Relaxed surfaces of BaYPd2 (Pmmn)

Miller indices refer to the conventional cell with roughly a = 4.0 Å, b = 4.5 Å, c = 11.7 Å. A slab's termination, or an adsorbate's site, needn't be the most stable one. Unless it was free, the lattice is the bulk crystal's, which may come from another functional.

A (001) slab with BaY beyond the crystal's formula (Ba8Pd14Y8), relaxed in r2SCAN:
30
Lattice="4.0044 0 0 0 8.9897 0 0 0 36.6434" pbc="T T F"
Ba 1.001 1.13 7.977
Ba 1.001 5.618 7.976
Pd 3.003 7.869 9.041
Pd 3.003 1.213 10.624
Pd 3.003 5.536 10.625
Y 1.001 7.867 11.141
Y 1.001 3.375 11.231
Y 3.003 1.128 13.462
Y 3.003 5.616 13.465
Pd 1.001 7.865 13.939
Pd 1.001 3.372 13.981
Pd 1.001 1.12 15.637
Pd 1.001 5.623 15.643
Ba 3.003 3.368 16.743
Ba 3.003 7.87 16.713
Ba 1.001 1.12 19.93
Ba 1.001 5.622 19.901
Pd 3.003 3.366 21
Pd 3.003 7.87 21.006
Pd 3.003 1.124 22.705
Pd 3.003 5.618 22.663
Y 1.001 3.373 23.178
Y 1.001 7.862 23.181
Y 3.003 5.615 25.412
Y 3.003 1.123 25.502
Pd 1.001 3.453 26.019
Pd 1.001 7.777 26.019
Pd 1.001 1.121 27.602
Ba 3.003 3.371 28.667
Ba 3.003 7.86 28.666

A (001) slab with Ba8Pd4 beyond the crystal's formula (Ba12Pd12Y4), relaxed in r2SCAN:
28
Lattice="6.0198 0 0 0.6925 5.9799 0 0 0 36.49" pbc="T T F"
Ba 3.282 1.295 6.874
Ba 0.712 4.37 6.87
Pd 3.795 4.191 8.072
Pd 2.232 5.939 9.511
Ba 1.91 2.926 10.485
Ba 5.261 5.909 10.493
Ba 2.275 5.89 13.747
Ba 4.941 2.897 13.878
Pd 1.933 2.899 14.908
Pd 5.284 5.886 14.903
Pd 0.25 1.412 16.592
Pd 3.609 4.386 16.59
Y 3.254 1.388 17.086
Y 0.605 4.41 17.085
Y 0.257 1.421 19.405
Y 3.599 4.379 19.404
Pd 3.261 1.397 19.9
Pd 0.596 4.402 19.898
Pd 4.936 2.897 21.588
Pd 2.277 5.891 21.583
Ba 5.285 5.888 22.609
Ba 1.926 2.903 22.739
Ba 4.916 2.922 25.998
Ba 2.255 5.918 26.009
Pd 1.887 2.953 26.981
Pd 3.452 1.207 28.418
Ba 0.368 1.388 29.62
Ba 3.633 4.292 29.613
